Relaxed surfaces of Y2GaTe (P63/mmc)

Miller indices refer to the conventional cell with roughly a = 4.0 Å, c = 15.2 Å. A slab's termination, or an adsorbate's site, needn't be the most stable one. Unless it was free, the lattice is the bulk crystal's, which may come from another functional.

A (10-10) slab (6 Ga, 6 Te and 12 Y atoms), relaxed in PBEsol:
24
Lattice="4.0248 0 0 0 15.3985 0 0 0 26.9186" pbc="T T F"
Y 0 1.859 9.214
Y 0 5.841 9.214
Ga 2.012 3.85 9.723
Te 2.012 8.062 9.68
Te 2.012 15.036 9.68
Y 0 9.682 11.307
Y 0 13.415 11.307
Ga 0 3.85 11.41
Y 2.012 1.784 12.136
Y 2.012 5.915 12.136
Ga 2.012 11.549 12.548
Te 0 0 13.459
Te 0 7.699 13.459
Ga 2.012 3.85 14.37
Y 2.012 9.483 14.783
Y 2.012 13.615 14.783
Ga 0 11.549 15.509
Y 0 1.983 15.611
Y 0 5.716 15.611
Te 2.012 0.363 17.239
Te 2.012 7.337 17.239
Ga 2.012 11.549 17.196
Y 0 9.558 17.704
Y 0 13.54 17.704

A (10-12) slab (8 Ga, 8 Te and 16 Y atoms), relaxed in PBEsol:
32
Lattice="4.0248 0 0 0 16.903 0 0 0 27.4394" pbc="T T F"
Y 2.012 8.365 8.035
Te 0 13.912 8.451
Te 2.012 5.599 8.899
Y 2.012 16.103 8.884
Y 2.012 11.821 9.286
Ga 0 9.683 9.465
Ga 0 0.786 10.168
Y 2.012 2.906 10.395
Y 0 6.94 10.875
Y 0 14.791 11.608
Ga 2.012 0.102 11.671
Te 2.012 12.545 12.143
Te 0 4.244 12.16
Y 0 10.252 12.414
Ga 2.012 8.05 12.955
Y 0 1.48 13.34
Y 2.012 5.36 14.099
Ga 0 15.694 14.484
Y 2.012 13.491 15.025
Te 2.012 2.597 15.279
Te 0 11.198 15.296
Ga 0 6.738 15.769
Y 2.012 8.952 15.831
Y 2.012 16.803 16.564
Y 0 3.934 17.044
Ga 2.012 6.055 17.271
Ga 2.012 14.06 17.975
Y 0 11.922 18.153
Te 0 1.241 18.54
Y 0 7.64 18.555
Te 2.012 9.831 18.988
Y 0 15.378 19.404

A (20-23) slab (14 Ga, 14 Te and 28 Y atoms), relaxed in PBEsol with the first 19 atoms held:
56
Lattice="4.0248 0 0 2.0124 32.5238 0 0 0 27.1268" pbc="T T F"
Y 4.025 32.516 11.445
Te 2.012 30.283 11.913
Y 4.025 28.049 12.382
Ga 2.012 17.853 12.601
Y 2.012 3.562 12.657
Te 4.025 21.871 12.738
Y 4.025 7.657 12.82
Ga 2.012 25.89 12.876
Y 4.025 15.694 13.095
Te 2.012 13.46 13.563
Y 4.025 11.227 14.032
Ga 2.012 1.03 14.251
Y 4.025 19.264 14.307
Te 4.025 5.049 14.389
Ga 2.012 9.068 14.526
Y 2.012 23.358 14.47
Y 2.012 31.396 14.745
Te 4.025 29.162 15.214
Y 2.012 26.928 15.682
Te 4.025 7.271 7.678
Y 2.012 25.658 8.246
Te 4.025 31.26 8.276
Y 4.025 0.922 8.408
Y 2.012 29.214 9.161
Te 2.012 22.946 9.276
Y 4.025 4.82 9.432
Y 2.012 8.615 9.424
Ga 2.012 2.658 9.498
Ga 4.025 27.105 9.55
Te 4.025 14.358 9.97
Y 2.012 16.554 10.022
Y 2.012 12.271 10.819
Ga 4.025 2.17 11.033
Te 2.012 6.2 11.149
Ga 4.025 18.324 11.083
Y 2.012 20.471 11.069
Y 4.025 24.423 11.141
Ga 4.025 10.132 11.151
Ga 4.025 16.645 15.95
Y 4.025 2.48 15.99
Ga 4.025 8.581 16.038
Ga 4.025 24.824 16.009
Y 2.012 6.448 16.068
Te 2.012 20.651 16.078
Y 2.012 14.517 16.329
Y 2.012 10.325 17.117
Te 4.025 12.501 17.23
Y 2.012 18.006 17.395
Y 4.025 22.29 17.523
Ga 2.012 24.329 17.56
Ga 2.012 32.343 17.584
Te 2.012 3.967 17.849
Y 4.025 30.238 17.97
Y 4.025 26.037 18.669
Y 2.012 1.257 18.896
Te 2.012 28.214 18.889

A (10-13) slab (16 Ga, 16 Te and 32 Y atoms), relaxed in PBEsol:
64
Lattice="8.0496 0 0 2.0124 18.6134 0 0 0 26.8342" pbc="T T F"
Te 10.06 18.603 7.195
Y 1.946 2.055 7.924
Y 6.102 2.058 7.921
Y 2.017 11.276 8.74
Y 6.033 11.296 8.749
Te 2.013 8.399 9.045
Te 6.037 8.414 9.04
Ga 4.024 3.392 9.404
Ga 8.049 3.479 9.443
Y 2.016 5.493 10.035
Y 6.033 5.498 10.032
Te 4.056 16.703 10.267
Te 8.019 16.701 10.275
Y 8.048 0.327 10.382
Ga 4.011 12.345 10.396
Ga 8.063 12.352 10.381
Y 4.026 0.382 10.543
Y 2.014 14.504 10.462
Y 6.035 14.471 10.529
Ga 1.991 2.535 10.796
Ga 6.058 2.531 10.793
Y 4.027 9.342 11.239
Y 8.047 9.361 11.234
Te 4.025 6.455 12.026
Te 8.049 6.483 12.017
Y 4.024 3.522 12.712
Y 8.049 3.561 12.701
Ga 8.049 0.686 13.373
Ga 2.013 10.125 13.359
Y 4.027 12.352 13.411
Y 8.047 12.355 13.405
Te 2.014 14.694 13.385
Te 6.036 14.7 13.449
Y 4.022 17.042 13.424
Y 8.052 17.039 13.429
Ga 4.025 0.656 13.475
Ga 6.038 10.095 13.461
Y 6.038 7.22 14.133
Y 2.013 7.259 14.122
Te 2.012 4.326 14.808
Te 6.038 4.298 14.817
Y 2.01 1.439 15.595
Y 6.04 1.42 15.6
Ga 4.046 8.246 16.038
Ga 8.029 8.25 16.041
Y 2.011 10.399 16.291
Y 2.014 14.923 16.305
Y 6.036 14.89 16.373
Ga 4.038 17.049 16.439
Y 6.038 10.454 16.452
Ga 8.036 17.042 16.454
Te 3.994 12.691 16.567
Te 8.08 12.693 16.56
Y 4.021 5.288 16.8
Y 8.054 5.282 16.803
Ga 6.038 7.302 17.391
Ga 2.013 7.389 17.43
Te 4.024 2.382 17.789
Te 8.05 2.366 17.794
Y 2.017 18.098 18.085
Y 6.032 18.119 18.094
Y 4.091 8.726 18.91
Y 7.985 8.723 18.914
Te 6.039 10.792 19.64

A (10-11) slab (12 Ga, 12 Te and 24 Y atoms), relaxed in PBEsol:
48
Lattice="8.0496 0 0 2.0124 15.7881 0 0 0 25.4987" pbc="T T F"
Te 8.066 7.73 7.621
Y 4.023 1.221 8.83
Y 8.056 1.209 8.819
Te 8.051 14.777 8.927
Te 4.03 14.79 8.966
Y 1.909 9.254 9.433
Y 6.155 9.261 9.416
Y 8.05 5.272 9.522
Ga 1.999 3.076 9.718
Ga 6.054 3.071 9.72
Y 4.025 5.104 9.665
Y 2.015 12.883 10.154
Y 6.044 12.882 10.153
Ga 4.034 10.787 10.8
Ga 8.054 10.83 10.946
Te 2.023 6.833 11.086
Te 6.024 6.844 11.067
Ga 4.029 2.703 11.325
Ga 8.05 2.742 11.298
Y 6.051 0.558 11.81
Y 2 0.592 11.861
Y 4.03 8.417 12.715
Y 8.039 8.391 12.747
Te 6.031 14.258 12.744
Y 2.007 4.293 12.784
Y 6.048 4.319 12.751
Te 2.019 14.24 12.755
Y 4.037 12.118 13.638
Y 8.036 12.152 13.689
Ga 2.008 10.007 14.174
Ga 6.037 9.968 14.201
Te 4.014 5.877 14.413
Te 8.063 5.866 14.432
Ga 6.033 1.88 14.552
Ga 2.003 1.923 14.699
Y 2.005 15.616 15.346
Y 6.035 15.615 15.344
Y 2.012 7.606 15.833
Ga 4.038 9.634 15.78
Ga 8.033 9.639 15.779
Y 6.036 7.438 15.977
Y 7.932 3.449 16.082
Y 4.128 3.456 16.066
Te 4.019 13.708 16.533
Te 8.048 13.721 16.572
Y 2.014 11.489 16.669
Y 6.031 11.501 16.68
Te 6.02 4.98 17.878

A (0001) slab (4 Ga, 4 Te and 8 Y atoms), relaxed in PBEsol:
16
Lattice="4.0248 0 0 0 6.9712 0 0 0 30.6985" pbc="T T F"
Te 0 6.908 7.689
Y 2.012 1.037 9.576
Y 0 4.722 9.659
Ga 0 2.401 11.425
Ga 2.012 5.7 11.551
Y 2.012 1.157 13.328
Y 0 4.658 13.464
Te 0 0.052 15.331
Te 2.012 3.434 15.367
Y 2.012 5.798 17.235
Y 0 2.328 17.37
Ga 0 4.757 19.148
Ga 2.012 1.085 19.274
Y 2.012 5.735 21.039
Y 0 2.449 21.122
Te 2.012 3.549 23.01

A (10-16) slab (20 Ga, 20 Te and 40 Y atoms), relaxed in PBEsol with the first 30 atoms held:
80
Lattice="8.0496 0 0 0 25.9709 0 0 0 25.429" pbc="T T F"
Y 0 9.836 10.89
Y 4.025 9.836 10.89
Ga 0 18.897 11.439
Ga 4.025 18.897 11.439
Y 0 21.886 11.579
Y 4.025 21.886 11.579
Te 2.012 11.937 11.783
Te 6.037 11.937 11.783
Te 0 24.922 11.783
Te 4.025 24.922 11.783
Y 0 1.987 11.988
Y 4.025 1.987 11.988
Ga 0 4.976 12.128
Ga 4.025 4.976 12.128
Y 0 14.037 12.676
Y 4.025 14.037 12.676
Y 2.012 7.03 12.957
Y 6.037 7.03 12.957
Ga 2.012 16.091 13.506
Ga 6.037 16.091 13.506
Y 2.012 19.079 13.646
Y 6.037 19.079 13.646
Te 0 9.13 13.85
Te 4.025 9.13 13.85
Te 2.012 22.115 13.85
Te 6.037 22.115 13.85
Y 2.012 25.151 14.054
Y 6.037 25.151 14.054
Ga 2.012 2.169 14.194
Ga 6.037 2.169 14.194
Te 2.011 17.669 7.573
Te 6.039 17.668 7.574
Te 0 5.858 8.022
Te 4.024 5.859 8.026
Ga 0 10.4 8.123
Ga 4.025 10.401 8.118
Y 4.025 19.548 8.522
Y -0.001 19.554 8.524
Y 2.014 8.175 8.586
Y 6.036 8.175 8.586
Y 2.014 12.415 8.879
Y 6.036 12.416 8.879
Ga 2.016 21.51 9.524
Ga 6.034 21.515 9.521
Te 2.014 1.61 9.61
Te 6.035 1.612 9.61
Te 0 14.642 9.575
Te 4.025 14.644 9.574
Y 2.01 24.532 9.691
Y 6.039 24.535 9.691
Y 2.013 4.551 9.953
Y 6.037 4.553 9.953
Y 6.038 16.75 10.465
Y 2.012 16.75 10.464
Ga 0.001 6.973 10.612
Ga 4.025 6.982 10.606
Y 2.013 11.18 14.656
Y 6.036 11.18 14.656
Y 0 4.277 15.028
Y 4.025 4.263 15.033
Ga 2.034 14.143 15.233
Ga 6.015 14.143 15.233
Ga 4.025 1.025 15.367
Y 0 16.377 15.588
Y 4.025 16.46 15.575
Y 4.025 22.472 15.932
Te 0 19.301 16.04
Te 4.025 19.428 16.039
Y 0 22.317 15.974
Te 2.018 6.3 16.128
Te 6.031 6.3 16.128
Ga 0 25.196 16.293
Y 0 8.586 16.741
Y 4.025 8.593 16.743
Y 1.72 1.496 16.933
Y 6.329 1.495 16.933
Y 0 12.794 16.948
Y 4.025 12.795 16.961
Ga 2.009 10.624 17.461
Ga 6.041 10.624 17.461

A (10-17) slab (24 Ga, 24 Te and 48 Y atoms), relaxed in PBEsol with the first 36 atoms held:
96
Lattice="8.0496 0 0 2.0124 28.8518 0 0 0 26.4617" pbc="T T F"
Y 2.012 0.292 11.371
Y 6.037 0.292 11.371
Te 4.025 18.223 11.482
Te 8.05 18.223 11.482
Y 4.025 7.302 11.593
Y 8.05 7.302 11.593
Y 4.025 21.236 11.903
Y 8.05 21.236 11.903
Ga 4.025 24.208 12.257
Ga 8.05 24.208 12.257
Te 4.025 2.323 12.412
Te 8.05 2.323 12.412
Ga 2.012 9.29 12.567
Ga 6.037 9.29 12.567
Y 2.012 12.262 12.921
Y 6.037 12.262 12.921
Y 2.012 26.196 13.231
Y 6.037 26.196 13.231
Te 2.012 15.275 13.342
Te 6.037 15.275 13.342
Y 2.012 4.354 13.453
Y 6.037 4.354 13.453
Y 2.012 18.289 13.763
Y 6.037 18.289 13.763
Ga 2.012 21.26 14.117
Ga 6.037 21.26 14.117
Te 4.025 28.227 14.272
Te 8.05 28.227 14.272
Ga 4.025 6.343 14.427
Ga 8.05 6.343 14.427
Y 4.025 9.314 14.781
Y 8.05 9.314 14.781
Y 4.025 23.249 15.091
Y 8.05 23.249 15.091
Te 4.025 12.328 15.202
Te 8.05 12.328 15.202
Y 1.83 6.231 7.973
Y 4.101 13.224 8.051
Te 4.014 25.404 8.211
Te 8.054 25.404 8.211
Te 3.95 8.065 8.397
Te 7.913 8.196 8.423
Ga 2.01 1.096 8.635
Ga 6.022 1.069 8.647
Ga 6.042 15.241 8.889
Y 2.004 27.67 8.937
Y 6.035 27.665 8.933
Y 2.022 18.083 9.391
Y 6.023 18.127 9.364
Y 7.238 12.684 9.514
Te 2.014 21.06 9.494
Te 6.036 21.124 9.497
Y 4.028 3.029 9.551
Y 8.027 3.022 9.552
Y 1.975 10.108 9.573
Y 5.825 9.877 9.713
Ga 1.954 13.225 9.903
Y 2.01 23.96 10.069
Y 6.035 24 10.059
Te 6.033 5.225 10.435
Te 2.004 5.182 10.611
Ga 4.192 12.158 10.682
Ga 4.011 26.326 10.867
Ga 8.05 26.315 10.877
Y 4.06 15.152 11.074
Y 8.106 15.305 11.09
Ga 8.025 10.569 11.592
Ga 4.007 19.962 14.988
Y 4.022 1.364 15.217
Y 8.051 1.363 15.219
Y 4.107 15.25 15.591
Y 8.104 15.342 15.624
Ga 4.035 4.279 15.997
Ga 8.037 4.271 16.006
Te 2.019 25.297 16.224
Te 6.014 25.309 16.215
Ga 8.326 18.24 16.273
Y 2.008 6.445 16.534
Y 6.044 6.544 16.509
Ga 6.006 17.306 16.781
Y 6.112 20.383 17.049
Y 1.797 20.801 16.974
Y 8.045 27.447 17.102
Y 4.017 27.467 17.103
Te 2.012 9.311 17.19
Te 6.038 9.453 17.191
Y 3.126 17.912 17.19
Y 2.012 12.299 17.307
Y 6.027 12.471 17.308
Y 2.01 2.788 17.641
Y 6.032 2.805 17.631
Ga 2.162 15.135 17.667
Ga 4.031 0.598 17.964
Ga 8.032 0.599 17.97
Te 4.052 22.13 18.142
Te 7.87 22.507 18.091
